Relaxed structures from a DFT study of Nb on W's site beside a vacancy of Se in free-standing monolayer 2H-WSe2

They can include metastable forms and reference structures, such as a clean host or a free molecule. Learned potentials proposed many of the starting structures, and made any amorphous part.

A slab (NbSe71W35, charge +1, net moment 2 μB), relaxed in HSE06:
107
Lattice="19.7233 0 0 -9.8616 17.0809 0 0 0 19" pbc="T T F"
Se 0 1.924 7.701
Se 3.274 1.921 7.894
Se 16.449 1.921 7.893
Se -1.664 4.744 7.87
Se 1.663 4.743 7.871
Se 4.938 4.745 7.945
Se 14.784 4.746 7.945
Se -3.292 7.593 7.939
Se 0 7.605 7.912
Se 3.291 7.592 7.939
Se -1.647 10.446 7.945
Se 1.648 10.446 7.945
Se -6.562 13.271 7.938
Se 6.562 13.272 7.938
Se -8.218 16.119 7.922
Se -4.923 16.133 7.938
Se 4.923 16.133 7.938
Se 8.219 16.12 7.922
Se 6.574 1.907 7.955
Se 9.862 1.904 7.971
Se 13.149 1.907 7.955
Se 8.218 4.748 7.971
Se 11.505 4.748 7.971
Se 6.579 7.591 7.965
Se 9.861 7.589 7.979
Se 13.144 7.591 7.965
Se -4.934 10.432 7.966
Se 4.934 10.432 7.966
Se 8.218 10.436 7.971
Se 11.505 10.436 7.971
Se -3.284 13.29 7.958
Se 0 13.288 7.954
Se 3.285 13.29 7.957
Se 9.861 13.29 7.976
Se -1.641 16.14 7.955
Se 1.641 16.14 7.955
Nb 0.001 0.181 9.544
W -1.531 2.819 9.471
W 1.531 2.818 9.471
W 0 5.669 9.533
W 3.277 0.027 9.568
W 6.568 0.005 9.612
W 9.862 0 9.624
W 13.155 0.005 9.612
W 16.446 0.028 9.567
W 4.901 2.848 9.597
W 14.822 2.848 9.596
W 8.21 2.85 9.63
W 11.513 2.85 9.63
W -3.278 5.683 9.588
W 3.277 5.682 9.588
W 6.565 5.693 9.626
W 9.861 5.687 9.638
W 13.158 5.694 9.626
W -1.639 8.535 9.595
W 1.639 8.535 9.595
W 4.924 8.526 9.621
W 8.213 8.542 9.636
W 11.51 8.542 9.636
W 14.799 8.526 9.621
W -6.575 11.396 9.628
W -3.284 11.388 9.617
W 0 11.382 9.61
W 3.284 11.388 9.617
W 6.574 11.396 9.628
W 9.861 11.386 9.633
W -8.172 14.22 9.614
W -4.942 14.237 9.612
W -1.64 14.243 9.617
W 1.64 14.243 9.617
W 4.942 14.238 9.612
W 8.172 14.22 9.614
Se 3.147 1.918 11.205
Se 16.576 1.919 11.204
Se -1.582 4.662 11.195
Se 1.581 4.661 11.195
Se 0 7.547 11.233
Se -8.233 16.188 11.233
Se 8.233 16.189 11.232
Se 6.538 1.901 11.276
Se 9.862 1.898 11.289
Se 13.185 1.902 11.275
Se 4.9 4.733 11.27
Se 8.206 4.743 11.296
Se 11.517 4.743 11.296
Se 14.823 4.733 11.269
Se -3.262 7.567 11.266
Se 3.262 7.566 11.266
Se 6.563 7.587 11.294
Se 9.861 7.589 11.297
Se 13.16 7.587 11.294
Se -4.923 10.43 11.28
Se -1.64 10.425 11.271
Se 1.64 10.425 11.271
Se 4.923 10.43 11.28
Se 8.213 10.444 11.296
Se 11.51 10.444 11.296
Se -6.56 13.291 11.299
Se -3.288 13.293 11.275
Se 0 13.281 11.277
Se 3.288 13.294 11.275
Se 6.56 13.292 11.298
Se 9.861 13.31 11.266
Se -1.653 16.138 11.282
Se 1.653 16.138 11.282
Se -4.958 16.155 11.257
Se 4.958 16.156 11.257

A slab (NbSe71W35, charge +1), relaxed in rev-vdW-DF2:
107
Lattice="19.8263 0 0 -9.9132 17.1701 0 0 0 19" pbc="T T F"
Se 0 1.93 7.678
Se -1.669 4.769 7.847
Se 1.669 4.769 7.848
Se 3.297 1.926 7.874
Se 6.606 1.913 7.937
Se 13.221 1.913 7.937
Se 16.529 1.925 7.873
Se 4.965 4.776 7.924
Se 14.862 4.776 7.924
Se -3.313 7.632 7.92
Se 0 7.65 7.896
Se 3.313 7.632 7.921
Se 6.61 7.629 7.95
Se 13.217 7.629 7.95
Se -4.961 10.494 7.949
Se -1.652 10.499 7.927
Se 1.652 10.499 7.927
Se 4.961 10.494 7.949
Se -6.601 13.344 7.925
Se 6.601 13.344 7.925
Se -3.307 13.357 7.94
Se 0 13.363 7.938
Se 3.307 13.357 7.94
Se -8.269 16.205 7.898
Se -4.948 16.221 7.92
Se -1.645 16.221 7.937
Se 1.645 16.221 7.937
Se 4.948 16.221 7.92
Se 8.269 16.205 7.898
Se 9.913 1.918 7.954
Se 8.265 4.769 7.955
Se 11.561 4.769 7.955
Se 9.913 7.633 7.963
Se 8.266 10.49 7.956
Se 11.56 10.49 7.956
Se 9.913 13.368 7.951
W -1.537 2.831 9.462
W 1.537 2.831 9.462
W 0 5.7 9.534
W 3.284 0.019 9.567
W 6.611 0.002 9.615
W 9.913 0.005 9.628
W 13.216 0.002 9.615
W 16.542 0.019 9.567
Nb 0 0.168 9.552
W 4.929 2.869 9.597
W 8.248 2.86 9.634
W 11.578 2.86 9.634
W 14.898 2.87 9.597
W -3.288 5.708 9.586
W 3.288 5.708 9.586
W 6.603 5.718 9.628
W 9.913 5.724 9.642
W 13.223 5.718 9.628
W -4.949 8.579 9.625
W -1.653 8.578 9.597
W 1.653 8.578 9.597
W 4.949 8.579 9.625
W 8.252 8.583 9.64
W 11.574 8.583 9.64
W -3.296 11.445 9.62
W 0 11.448 9.613
W 3.296 11.445 9.62
W 6.617 11.456 9.63
W 9.913 11.461 9.637
W 13.209 11.456 9.63
W -8.227 14.303 9.615
W -4.969 14.319 9.614
W -1.656 14.314 9.62
W 1.656 14.314 9.62
W 4.969 14.319 9.614
W 8.227 14.304 9.615
Se 3.166 1.927 11.216
Se 16.66 1.927 11.216
Se -1.585 4.676 11.213
Se 1.584 4.676 11.213
Se 6.567 1.91 11.298
Se 9.913 1.912 11.313
Se 13.26 1.91 11.298
Se 4.923 4.762 11.291
Se 8.252 4.765 11.318
Se 11.575 4.765 11.318
Se 14.904 4.762 11.29
Se -3.282 7.602 11.287
Se 0 7.587 11.253
Se 3.282 7.602 11.287
Se 6.593 7.624 11.316
Se 9.913 7.633 11.322
Se 13.234 7.624 11.316
Se -4.95 10.493 11.303
Se -1.644 10.477 11.294
Se 1.644 10.477 11.294
Se 4.95 10.493 11.303
Se 8.261 10.498 11.318
Se 11.565 10.498 11.318
Se -6.6 13.366 11.317
Se -3.312 13.361 11.298
Se 0 13.355 11.299
Se 3.312 13.361 11.298
Se 6.6 13.366 11.317
Se 9.913 13.39 11.294
Se -4.984 16.245 11.277
Se -1.657 16.22 11.306
Se 1.658 16.22 11.306
Se 4.984 16.245 11.277
Se -8.282 16.276 11.262
Se 8.282 16.276 11.262

A slab (NbSe71W35, net moment 1 μB), relaxed in rev-vdW-DF2:
107
Lattice="19.8263 0 0 -9.9132 17.1701 0 0 0 19" pbc="T T F"
Se 0.001 1.931 7.681
Se 3.293 1.927 7.876
Se 6.605 1.914 7.937
Se 13.221 1.914 7.935
Se 16.534 1.927 7.875
Se -1.668 4.768 7.852
Se 1.669 4.767 7.853
Se 4.963 4.774 7.927
Se 14.863 4.775 7.925
Se -3.311 7.632 7.923
Se 0 7.648 7.899
Se 3.311 7.632 7.924
Se -4.959 10.492 7.948
Se -1.654 10.499 7.93
Se 1.654 10.499 7.93
Se 4.959 10.492 7.949
Se -6.604 13.346 7.929
Se 6.604 13.345 7.929
Se -3.306 13.357 7.94
Se 0 13.36 7.938
Se 3.306 13.356 7.939
Se 9.913 13.359 7.947
Se -8.265 16.204 7.888
Se -4.949 16.219 7.919
Se -1.648 16.221 7.938
Se 1.647 16.221 7.937
Se 4.949 16.219 7.917
Se 8.266 16.204 7.887
Se 9.913 1.916 7.952
Se 8.263 4.77 7.955
Se 11.562 4.771 7.954
Se 6.61 7.63 7.951
Se 9.913 7.632 7.962
Se 13.216 7.631 7.95
Se 8.264 10.49 7.955
Se 11.563 10.49 7.955
Nb 0 0.152 9.535
W -1.534 2.832 9.467
W 1.535 2.832 9.468
W 0 5.7 9.536
W 3.285 0.019 9.564
W 6.606 0.003 9.613
W 9.913 0.003 9.625
W 13.22 0.002 9.611
W 16.542 0.019 9.563
W 4.927 2.866 9.596
W 8.25 2.86 9.631
W 11.576 2.86 9.63
W 14.899 2.866 9.594
W -3.289 5.709 9.587
W 3.289 5.709 9.589
W 6.602 5.72 9.628
W 9.913 5.722 9.64
W 13.224 5.72 9.626
W -4.949 8.579 9.624
W -1.651 8.579 9.598
W 1.651 8.579 9.599
W 4.949 8.579 9.625
W 8.255 8.584 9.639
W 11.571 8.584 9.639
W -3.299 11.447 9.62
W 0 11.447 9.614
W 3.299 11.447 9.62
W -6.611 11.453 9.629
W 6.611 11.453 9.629
W 9.913 11.455 9.634
W -8.241 14.309 9.61
W -4.966 14.317 9.613
W -1.654 14.314 9.619
W 1.654 14.314 9.619
W 4.966 14.317 9.612
W 8.241 14.309 9.61
Se 3.165 1.925 11.216
Se 16.662 1.925 11.214
Se -1.587 4.678 11.216
Se 1.586 4.678 11.216
Se 6.568 1.909 11.295
Se 9.914 1.909 11.308
Se 13.259 1.909 11.293
Se 4.924 4.759 11.289
Se 8.251 4.765 11.315
Se 11.576 4.765 11.314
Se 14.902 4.759 11.287
Se -3.281 7.603 11.286
Se 0 7.587 11.255
Se 3.281 7.604 11.287
Se 6.595 7.625 11.313
Se 9.913 7.632 11.32
Se 13.232 7.625 11.313
Se -4.95 10.491 11.303
Se -1.646 10.479 11.292
Se 1.646 10.479 11.293
Se 4.95 10.492 11.303
Se 8.26 10.499 11.316
Se 11.567 10.499 11.315
Se -6.606 13.37 11.308
Se -3.311 13.362 11.297
Se 0 13.355 11.297
Se 3.311 13.362 11.296
Se 6.606 13.37 11.307
Se 9.913 13.385 11.292
Se -4.987 16.244 11.274
Se -1.66 16.221 11.301
Se 1.66 16.221 11.301
Se 4.987 16.244 11.273
Se -8.284 16.28 11.258
Se 8.283 16.28 11.257

A slab (NbSe71W35, charge -1), relaxed in rev-vdW-DF2:
107
Lattice="19.8263 0 0 -9.9132 17.1701 0 0 0 19" pbc="T T F"
Se -0.001 1.931 7.682
Se 3.287 1.927 7.875
Se 6.605 1.914 7.933
Se 13.221 1.914 7.932
Se 16.539 1.927 7.874
Se -1.667 4.767 7.854
Se 1.668 4.766 7.855
Se 4.961 4.773 7.927
Se 14.865 4.772 7.927
Se -3.31 7.632 7.924
Se 0 7.647 7.899
Se 3.31 7.632 7.925
Se -4.958 10.491 7.945
Se -1.655 10.499 7.931
Se 1.655 10.499 7.931
Se 4.958 10.491 7.945
Se -6.61 13.348 7.933
Se 6.61 13.348 7.932
Se 9.914 13.349 7.933
Se -3.305 13.355 7.936
Se 0 13.358 7.936
Se 3.305 13.355 7.936
Se -8.261 16.199 7.863
Se -4.95 16.216 7.914
Se -1.65 16.22 7.937
Se 1.65 16.22 7.937
Se 4.95 16.216 7.913
Se 8.261 16.198 7.863
Se 9.913 1.914 7.951
Se 8.262 4.771 7.954
Se 11.564 4.771 7.954
Se 6.611 7.632 7.952
Se 9.913 7.63 7.96
Se 13.216 7.632 7.951
Se 8.261 10.491 7.953
Se 11.565 10.49 7.953
Nb 0 0.12 9.504
W -1.532 2.834 9.471
W 1.532 2.834 9.471
W 0.001 5.7 9.536
W 3.281 0.016 9.556
W 6.601 0.004 9.608
W 9.913 0.001 9.622
W 13.225 0.004 9.607
W 16.546 0.015 9.555
W 4.926 2.862 9.592
W 8.25 2.859 9.628
W 11.576 2.859 9.628
W 14.9 2.862 9.592
W -3.288 5.709 9.588
W 3.288 5.709 9.588
W 6.6 5.72 9.626
W 9.913 5.722 9.638
W 13.227 5.72 9.625
W -4.947 8.58 9.623
W -1.65 8.578 9.598
W 1.649 8.579 9.598
W 4.947 8.58 9.623
W 8.259 8.585 9.637
W 11.568 8.585 9.637
W -3.303 11.448 9.618
W 0 11.446 9.612
W 3.303 11.448 9.618
W -6.605 11.451 9.626
W 6.605 11.451 9.626
W 9.913 11.453 9.627
W -8.264 14.32 9.599
W -4.962 14.316 9.608
W -1.654 14.311 9.616
W 1.654 14.311 9.616
W 4.962 14.316 9.607
W 8.264 14.319 9.599
Se 3.161 1.92 11.21
Se 16.664 1.92 11.21
Se -1.587 4.68 11.217
Se 1.587 4.68 11.218
Se -8.288 16.285 11.25
Se 8.288 16.284 11.25
Se 6.566 1.908 11.29
Se 9.913 1.907 11.304
Se 13.26 1.908 11.29
Se 4.923 4.755 11.285
Se 8.249 4.764 11.311
Se 11.577 4.764 11.311
Se 14.903 4.755 11.284
Se -3.281 7.604 11.285
Se 0 7.587 11.255
Se 3.281 7.604 11.285
Se 6.596 7.627 11.309
Se 9.913 7.631 11.318
Se 13.231 7.627 11.309
Se -4.95 10.492 11.303
Se -1.648 10.481 11.289
Se 1.648 10.481 11.289
Se 4.95 10.492 11.303
Se 8.259 10.503 11.31
Se 11.567 10.502 11.31
Se -6.618 13.377 11.292
Se -3.312 13.363 11.294
Se 0 13.354 11.295
Se 3.312 13.363 11.293
Se 6.618 13.377 11.292
Se 9.913 13.382 11.289
Se -4.993 16.242 11.267
Se -1.663 16.221 11.295
Se 1.664 16.221 11.295
Se 4.993 16.242 11.267
